Relaxed structures from a DFT study of Ir on Ag's site at the top of the slip by 1/6[11-2] on (111) in Ag (Fm-3m)

They can include metastable forms and reference structures, such as a clean host or a free molecule. Learned potentials proposed many of the starting structures, and made any amorphous part.

A guest at one site (Ag107Ir), relaxed in r2SCAN with the slip held:
108
Lattice="8.7081 -5.0276 0 0 10.0552 0 0.7547 0.4357 21.4072" pbc="T T T"
Ag 5.803 -1.674 1.149
Ag 8.707 -1.676 1.149
Ag 1.451 0.838 1.149
Ag 4.354 0.839 1.149
Ag 7.258 0.838 1.148
Ag 2.903 3.351 1.149
Ag 1.451 5.862 1.149
Ag 4.355 5.866 1.148
Ag 2.902 8.378 1.149
Ag 5.809 3.354 1.151
Ag 8.708 3.352 1.151
Ag 7.257 5.865 1.151
Ag 8.708 -3.352 3.525
Ag 4.344 -0.832 3.532
Ag 7.254 -0.837 3.519
Ag 2.904 1.676 3.524
Ag 5.808 1.676 3.518
Ag 8.707 1.675 3.519
Ag 1.451 4.178 3.532
Ag 4.355 4.191 3.518
Ag 7.267 4.196 3.538
Ag 2.902 6.701 3.519
Ag 5.804 6.704 3.519
Ag 1.452 9.217 3.525
Ag 7.242 -2.507 5.881
Ag 2.886 0.012 5.911
Ag 5.798 0.006 5.894
Ag 8.705 -0.008 5.892
Ag 1.453 2.493 5.911
Ag 4.369 2.522 5.882
Ag 7.265 2.516 5.896
Ag 2.904 5.018 5.894
Ag 5.811 5.033 5.896
Ag 8.727 5.039 5.917
Ag 1.45 7.525 5.881
Ag 4.346 7.543 5.892
Ag 8.723 -1.703 8.247
Ir 1.453 0.839 8.242
Ag 2.886 8.406 8.247
Ag 5.807 -1.677 8.257
Ag 4.311 0.835 8.261
Ag 7.255 0.841 8.256
Ag 2.879 3.316 8.261
Ag 5.802 3.35 8.26
Ag 8.734 3.387 8.262
Ag 1.451 5.867 8.257
Ag 4.356 5.862 8.256
Ag 7.3 5.871 8.262
Ag 2.192 -0.386 10.648
Ag 0.762 2.091 10.648
Ag 6.558 -2.915 10.693
Ag 5.112 -0.404 10.693
Ag 8.016 -0.405 10.682
Ag 3.658 2.112 10.692
Ag 6.562 2.11 10.695
Ag 2.206 4.629 10.693
Ag 5.109 4.628 10.695
Ag 8.011 4.625 10.695
Ag 0.754 7.137 10.693
Ag 3.657 7.145 10.682
Ag 8.024 -2.08 13.048
Ag 2.211 7.989 13.048
Ag 5.111 -2.082 13.06
Ag 0.758 0.438 13.053
Ag 3.654 0.432 13.054
Ag 6.558 0.432 13.062
Ag 2.201 2.949 13.054
Ag 5.103 2.946 13.06
Ag 8.012 2.95 13.064
Ag 0.753 5.467 13.06
Ag 3.653 5.463 13.062
Ag 6.561 5.463 13.064
Ag 8.013 -3.754 15.43
Ag 3.659 -1.241 15.433
Ag 6.562 -1.242 15.431
Ag 2.208 1.275 15.432
Ag 5.109 1.272 15.432
Ag 8.01 1.273 15.432
Ag 0.754 3.789 15.433
Ag 3.656 3.788 15.432
Ag 6.558 3.786 15.433
Ag 2.205 6.304 15.431
Ag 5.107 6.3 15.432
Ag 0.755 8.817 15.43
Ag 6.561 -2.917 17.805
Ag 2.206 -0.403 17.805
Ag 5.108 -0.402 17.807
Ag 8.011 -0.403 17.808
Ag 0.755 2.112 17.805
Ag 3.659 2.113 17.807
Ag 6.56 2.111 17.808
Ag 2.206 4.625 17.807
Ag 5.108 4.626 17.808
Ag 8.01 4.625 17.805
Ag 0.755 7.14 17.805
Ag 3.656 7.139 17.808
Ag 5.108 -2.078 20.18
Ag 8.012 -2.079 20.183
Ag 0.753 0.435 20.18
Ag 3.658 0.435 20.182
Ag 6.559 0.436 20.183
Ag 2.206 2.95 20.182
Ag 8.013 2.95 20.182
Ag 5.11 2.95 20.183
Ag 0.754 5.463 20.18
Ag 3.657 5.463 20.183
Ag 6.561 5.464 20.182
Ag 2.206 7.978 20.183

A guest at one site (Ag107Ir), relaxed in r2SCAN with the slip held:
108
Lattice="8.7081 -5.0276 0 0 10.0552 0 0.7547 0.4357 21.4072" pbc="T T T"
Ag 5.805 -1.678 1.148
Ag 8.707 -1.675 1.148
Ag 8.71 3.352 1.147
Ag 1.449 5.867 1.148
Ag 7.258 5.867 1.147
Ag 2.903 8.378 1.148
Ag 1.461 0.844 1.164
Ag 4.354 0.838 1.156
Ag 7.247 0.844 1.163
Ag 2.903 3.352 1.156
Ag 5.805 3.352 1.155
Ag 4.354 5.854 1.163
Ag 8.714 -3.345 3.523
Ag 4.354 -0.854 3.51
Ag 7.248 -0.836 3.522
Ag 2.921 1.687 3.546
Ag 5.787 1.687 3.546
Ag 8.701 1.683 3.523
Ag 1.437 4.198 3.51
Ag 4.354 4.168 3.546
Ag 7.271 4.198 3.51
Ag 2.9 6.695 3.522
Ag 5.808 6.694 3.523
Ag 1.46 9.219 3.523
Ag 7.257 -2.514 5.885
Ag 2.92 0.031 5.885
Ag 5.788 0.031 5.883
Ag 8.709 0 5.884
Ag 1.487 2.513 5.885
Ir 4.353 2.513 5.879
Ag 7.221 2.514 5.885
Ag 2.921 4.997 5.883
Ag 5.788 4.996 5.885
Ag 8.708 5.028 5.886
Ag 1.452 7.542 5.885
Ag 4.354 7.542 5.884
Ag 5.809 -1.667 8.246
Ag 8.717 -1.682 8.25
Ag 4.357 0.862 8.221
Ag 2.925 3.342 8.221
Ag 5.782 3.338 8.222
Ag 8.698 3.344 8.249
Ag 1.46 5.864 8.246
Ag 7.245 5.861 8.249
Ag 2.902 8.39 8.25
Ag 1.435 0.828 8.263
Ag 7.272 0.828 8.259
Ag 4.353 5.884 8.259
Ag 6.555 -2.915 10.688
Ag 2.207 -0.404 10.695
Ag 5.104 -0.392 10.674
Ag 8.01 -0.406 10.69
Ag 0.754 2.113 10.695
Ag 3.656 2.111 10.682
Ag 6.562 2.119 10.681
Ag 2.213 4.616 10.674
Ag 5.117 4.623 10.681
Ag 8.012 4.626 10.686
Ag 0.753 7.135 10.688
Ag 3.654 7.14 10.69
Ag 5.107 -2.076 13.06
Ag 8.009 -2.078 13.063
Ag 0.752 0.434 13.064
Ag 3.658 0.437 13.06
Ag 6.56 0.436 13.057
Ag 2.207 2.95 13.06
Ag 8.013 2.949 13.062
Ag 5.11 2.95 13.06
Ag 0.756 5.461 13.06
Ag 3.658 5.463 13.057
Ag 6.56 5.465 13.062
Ag 2.205 7.975 13.063
Ag 8.011 -3.753 15.439
Ag 3.658 -1.239 15.434
Ag 6.559 -1.239 15.436
Ag 2.205 1.273 15.434
Ag 5.11 1.273 15.434
Ag 8.01 1.274 15.436
Ag 0.756 3.787 15.434
Ag 3.657 3.789 15.434
Ag 6.561 3.788 15.435
Ag 2.206 6.3 15.436
Ag 5.108 6.3 15.436
Ag 0.755 8.814 15.439
Ag 6.56 -2.917 17.812
Ag 2.208 -0.402 17.811
Ag 5.109 -0.402 17.812
Ag 8.011 -0.402 17.809
Ag 0.756 2.113 17.811
Ag 3.656 2.111 17.809
Ag 6.56 2.112 17.812
Ag 2.206 4.625 17.812
Ag 5.109 4.626 17.812
Ag 8.011 4.625 17.812
Ag 0.754 7.139 17.812
Ag 3.657 7.139 17.809
Ag 5.109 -2.081 20.185
Ag 8.012 -2.078 20.184
Ag 0.757 0.437 20.187
Ag 3.658 0.436 20.188
Ag 6.56 0.435 20.186
Ag 2.206 2.95 20.188
Ag 5.108 2.949 20.186
Ag 8.011 2.95 20.187
Ag 0.752 5.465 20.185
Ag 3.657 5.464 20.186
Ag 6.56 5.463 20.187
Ag 2.207 7.978 20.184

A guest at one site (Ag107Ir), relaxed in r2SCAN with the slip held:
108
Lattice="8.7081 -5.0276 0 0 10.0552 0 0.7547 0.4357 21.4072" pbc="T T T"
Ag 8.694 -1.667 1.14
Ag 5.82 3.36 1.139
Ag 2.903 8.363 1.14
Ag 5.796 -1.673 1.152
Ag 1.471 0.849 1.176
Ag 4.335 0.849 1.177
Ag 7.25 0.844 1.152
Ag 2.903 3.33 1.177
Ag 8.717 3.353 1.152
Ag 1.449 5.856 1.152
Ag 4.356 5.856 1.152
Ag 7.263 5.872 1.152
Ag 8.743 -3.352 3.514
Ag 4.336 -0.807 3.514
Ag 7.257 -0.838 3.514
Ir 2.903 1.676 3.514
Ag 5.77 1.677 3.514
Ag 8.708 1.675 3.514
Ag 1.469 4.159 3.514
Ag 4.337 4.159 3.514
Ag 7.257 4.19 3.514
Ag 2.903 6.704 3.514
Ag 5.805 6.704 3.514
Ag 1.468 9.248 3.514
Ag 7.264 -2.52 5.876
Ag 2.902 0.022 5.851
Ag 5.819 -0.009 5.888
Ag 8.717 -0.002 5.876
Ag 1.471 2.502 5.851
Ag 4.335 2.503 5.852
Ag 7.251 2.507 5.876
Ag 2.902 5.044 5.888
Ag 5.796 5.026 5.876
Ag 8.693 5.019 5.889
Ag 1.449 7.551 5.876
Ag 4.357 7.551 5.876
Ag 8.719 -1.681 8.235
Ag 1.451 0.838 8.243
Ag 4.353 0.837 8.243
Ag 5.793 3.345 8.235
Ag 2.902 3.351 8.243
Ag 2.904 8.391 8.235
Ag 5.808 -1.676 8.252
Ag 7.258 0.837 8.251
Ag 8.706 3.35 8.254
Ag 1.452 5.868 8.252
Ag 4.354 5.867 8.251
Ag 7.255 5.864 8.254
Ag 6.557 -2.916 10.692
Ag 2.206 -0.402 10.686
Ag 5.11 -0.401 10.691
Ag 8.012 -0.405 10.687
Ag 0.755 2.111 10.686
Ag 3.658 2.112 10.688
Ag 6.562 2.114 10.687
Ag 2.208 4.626 10.691
Ag 5.112 4.626 10.687
Ag 8.01 4.625 10.693
Ag 0.753 7.137 10.692
Ag 3.655 7.141 10.687
Ag 5.107 -2.078 13.066
Ag 8.012 -2.078 13.063
Ag 0.754 0.435 13.063
Ag 3.658 0.435 13.064
Ag 6.56 0.437 13.065
Ag 8.012 2.949 13.068
Ag 2.206 2.95 13.064
Ag 5.11 2.95 13.063
Ag 0.754 5.462 13.066
Ag 3.658 5.462 13.065
Ag 6.56 5.464 13.068
Ag 2.206 7.978 13.063
Ag 8.013 -3.753 15.44
Ag 3.657 -1.24 15.441
Ag 6.56 -1.24 15.438
Ag 2.204 1.273 15.438
Ag 5.109 1.274 15.441
Ag 8.011 1.274 15.441
Ag 0.755 3.787 15.441
Ag 3.658 3.787 15.441
Ag 6.56 3.787 15.441
Ag 2.206 6.301 15.438
Ag 5.109 6.301 15.441
Ag 0.756 8.816 15.44
Ag 6.561 -2.916 17.813
Ag 2.206 -0.402 17.817
Ag 5.109 -0.403 17.816
Ag 8.009 -0.401 17.815
Ag 0.755 2.112 17.817
Ag 3.657 2.111 17.815
Ag 6.56 2.112 17.816
Ag 2.205 4.626 17.816
Ag 5.109 4.625 17.816
Ag 8.014 4.627 17.816
Ag 0.755 7.14 17.813
Ag 3.657 7.136 17.815
Ag 5.108 -2.081 20.184
Ag 8.01 -2.077 20.185
Ag 0.765 0.441 20.201
Ag 3.658 0.436 20.193
Ag 6.55 0.441 20.2
Ag 2.206 2.95 20.193
Ag 5.108 2.949 20.192
Ag 8.014 2.95 20.183
Ag 0.752 5.464 20.184
Ag 3.657 5.452 20.2
Ag 6.562 5.465 20.183
Ag 2.206 7.975 20.185

A guest at one site (Ag107Ir), relaxed in r2SCAN with the slip held:
108
Lattice="8.7081 -5.0276 0 0 10.0552 0 0.7547 0.4357 21.4072" pbc="T T T"
Ag 5.806 -1.676 1.143
Ag 8.726 -1.707 1.143
Ir 1.451 0.838 1.143
Ag 4.319 0.839 1.144
Ag 7.257 0.837 1.143
Ag 2.886 3.321 1.144
Ag 5.805 3.352 1.143
Ag 8.725 3.383 1.143
Ag 1.451 5.866 1.143
Ag 4.354 5.866 1.143
Ag 7.292 5.865 1.143
Ag 2.885 8.41 1.143
Ag 8.727 -3.363 3.48
Ag 4.368 -0.846 3.518
Ag 7.266 -0.84 3.506
Ag 2.883 1.665 3.481
Ag 5.799 1.669 3.505
Ag 8.706 1.685 3.505
Ag 1.451 4.206 3.518
Ag 4.345 4.188 3.505
Ag 7.242 4.181 3.518
Ag 2.905 6.712 3.506
Ag 5.812 6.697 3.505
Ag 1.451 9.239 3.48
Ag 7.267 -2.52 5.865
Ag 2.902 0 5.871
Ag 5.807 -0.001 5.88
Ag 8.708 0.003 5.88
Ag 1.451 2.514 5.871
Ag 4.344 2.508 5.864
Ag 7.255 2.512 5.881
Ag 2.903 5.029 5.88
Ag 5.803 5.027 5.881
Ag 8.708 5.028 5.872
Ag 4.356 7.54 5.88
Ag 1.451 7.553 5.865
Ag 8.708 -1.675 8.249
Ag 1.452 0.838 8.249
Ag 4.353 0.838 8.248
Ag 5.802 3.35 8.249
Ag 2.902 3.351 8.248
Ag 8.708 3.352 8.249
Ag 7.257 5.866 8.249
Ag 2.903 8.379 8.249
Ag 5.808 -1.677 8.25
Ag 7.256 0.838 8.252
Ag 1.452 5.869 8.25
Ag 4.354 5.865 8.252
Ag 6.561 -2.916 10.692
Ag 2.206 -0.403 10.692
Ag 5.107 -0.402 10.693
Ag 8.011 -0.403 10.694
Ag 0.754 2.112 10.692
Ag 3.659 2.113 10.693
Ag 6.561 2.112 10.694
Ag 2.206 4.624 10.693
Ag 5.109 4.626 10.694
Ag 8.01 4.625 10.691
Ag 0.755 7.14 10.692
Ag 3.657 7.139 10.694
Ag 5.108 -2.078 13.067
Ag 8.012 -2.078 13.07
Ag 0.753 0.435 13.068
Ag 3.657 0.436 13.07
Ag 6.559 0.436 13.069
Ag 2.206 2.949 13.07
Ag 5.109 2.95 13.07
Ag 8.013 2.95 13.069
Ag 0.754 5.463 13.067
Ag 3.658 5.463 13.069
Ag 6.561 5.464 13.069
Ag 2.206 7.978 13.07
Ag 8.012 -3.754 15.446
Ag 3.657 -1.241 15.444
Ag 6.557 -1.238 15.444
Ag 2.206 1.273 15.444
Ag 5.108 1.274 15.445
Ag 8.012 1.274 15.442
Ag 0.754 3.788 15.444
Ag 3.657 3.787 15.445
Ag 6.563 3.789 15.445
Ag 2.206 6.298 15.444
Ag 5.109 6.302 15.442
Ag 0.755 8.815 15.446
Ag 6.559 -2.915 17.814
Ag 2.206 -0.402 17.822
Ag 5.099 -0.397 17.829
Ag 8.009 -0.401 17.813
Ag 0.755 2.112 17.822
Ag 3.657 2.111 17.822
Ag 6.562 2.112 17.813
Ag 2.206 4.614 17.829
Ag 5.11 4.627 17.813
Ag 8.021 4.631 17.83
Ag 0.755 7.138 17.814
Ag 3.657 7.137 17.813
Ag 5.1 -2.076 20.188
Ag 7.997 -2.07 20.176
Ag 0.774 0.447 20.213
Ag 3.639 0.447 20.214
Ag 6.553 0.442 20.189
Ag 2.207 2.928 20.214
Ag 5.123 2.958 20.176
Ag 8.02 2.951 20.189
Ag 0.752 5.454 20.188
Ag 3.66 5.454 20.189
Ag 6.566 5.47 20.189
Ag 2.206 7.961 20.176

A guest at one site (Ag107Ir), relaxed in r2SCAN with the slip held:
108
Lattice="8.7081 -5.0276 0 0 10.0552 0 0.7547 0.4357 21.4072" pbc="T T T"
Ag 5.814 -1.678 1.135
Ag 8.708 -1.659 1.146
Ag 1.432 0.827 1.11
Ag 4.348 0.831 1.134
Ag 7.255 0.847 1.134
Ag 5.791 3.343 1.147
Ag 2.894 3.35 1.134
Ag 8.708 3.374 1.109
Ag 1.454 5.875 1.135
Ag 4.361 5.859 1.134
Ag 7.276 5.854 1.109
Ag 2.917 8.371 1.146
Ag 8.708 -3.352 3.5
Ag 4.356 -0.839 3.509
Ag 7.257 -0.835 3.51
Ag 2.893 1.67 3.493
Ag 5.804 1.674 3.51
Ag 8.708 1.687 3.494
Ag 1.451 4.191 3.509
Ag 4.352 4.189 3.51
Ag 7.257 4.19 3.501
Ag 2.905 6.702 3.51
Ag 5.815 6.698 3.494
Ag 1.451 9.217 3.5
Ag 7.257 -2.513 5.878
Ag 2.903 0 5.877
Ag 5.805 -0.001 5.88
Ag 8.708 0.003 5.879
Ag 1.451 2.514 5.877
Ag 4.351 2.512 5.878
Ag 7.257 2.514 5.878
Ag 2.902 5.027 5.88
Ag 5.806 5.027 5.878
Ag 8.709 5.028 5.878
Ag 1.452 7.541 5.878
Ag 4.357 7.54 5.879
Ag 5.806 -1.676 8.256
Ag 8.709 -1.676 8.253
Ag 1.453 0.839 8.255
Ag 4.353 0.837 8.254
Ag 7.256 0.839 8.253
Ag 2.902 3.351 8.254
Ag 5.805 3.352 8.253
Ag 8.708 3.351 8.253
Ag 1.452 5.866 8.256
Ag 4.354 5.865 8.253
Ag 7.256 5.866 8.253
Ag 2.902 8.38 8.253
Ag 6.56 -2.917 10.699
Ag 2.206 -0.402 10.699
Ag 5.108 -0.402 10.699
Ag 8.011 -0.403 10.695
Ag 0.755 2.112 10.699
Ag 3.658 2.112 10.698
Ag 6.561 2.112 10.697
Ag 2.206 4.625 10.699
Ag 5.11 4.626 10.697
Ag 8.01 4.624 10.697
Ag 0.754 7.14 10.699
Ag 3.657 7.139 10.695
Ag 5.106 -2.076 13.073
Ag 8.011 -2.078 13.074
Ag 0.754 0.435 13.074
Ag 3.657 0.436 13.074
Ag 6.561 0.436 13.072
Ag 2.206 2.949 13.074
Ag 8.012 2.95 13.075
Ag 5.112 2.951 13.074
Ag 0.755 5.46 13.073
Ag 3.658 5.464 13.072
Ag 6.56 5.463 13.075
Ag 2.206 7.976 13.074
Ag 6.558 -1.239 15.442
Ag 5.111 1.274 15.441
Ag 8.011 1.272 15.442
Ag 3.659 3.789 15.441
Ag 2.206 6.299 15.442
Ag 5.107 6.302 15.442
Ag 8.012 -3.754 15.451
Ag 3.647 -1.234 15.458
Ag 2.206 1.274 15.45
Ag 0.755 3.776 15.458
Ag 6.57 3.793 15.459
Ag 0.755 8.815 15.451
Ag 6.546 -2.907 17.805
Ag 2.187 -0.391 17.843
Ag 5.102 -0.396 17.818
Ag 8.009 -0.411 17.817
Ag 0.755 2.09 17.843
Ag 3.672 2.12 17.805
Ag 6.569 2.113 17.818
Ag 2.208 4.616 17.818
Ag 5.115 4.632 17.818
Ag 8.031 4.637 17.842
Ag 0.755 7.123 17.805
Ag 3.648 7.142 17.817
Ag 5.109 -2.078 20.18
Ag 8.029 -2.109 20.18
Ir 0.755 0.436 20.18
Ag 3.622 0.436 20.18
Ag 6.56 0.435 20.18
Ag 2.189 2.919 20.18
Ag 5.109 2.95 20.18
Ag 8.029 2.98 20.179
Ag 0.755 5.463 20.18
Ag 3.657 5.464 20.18
Ag 6.595 5.463 20.179
Ag 2.188 8.008 20.18
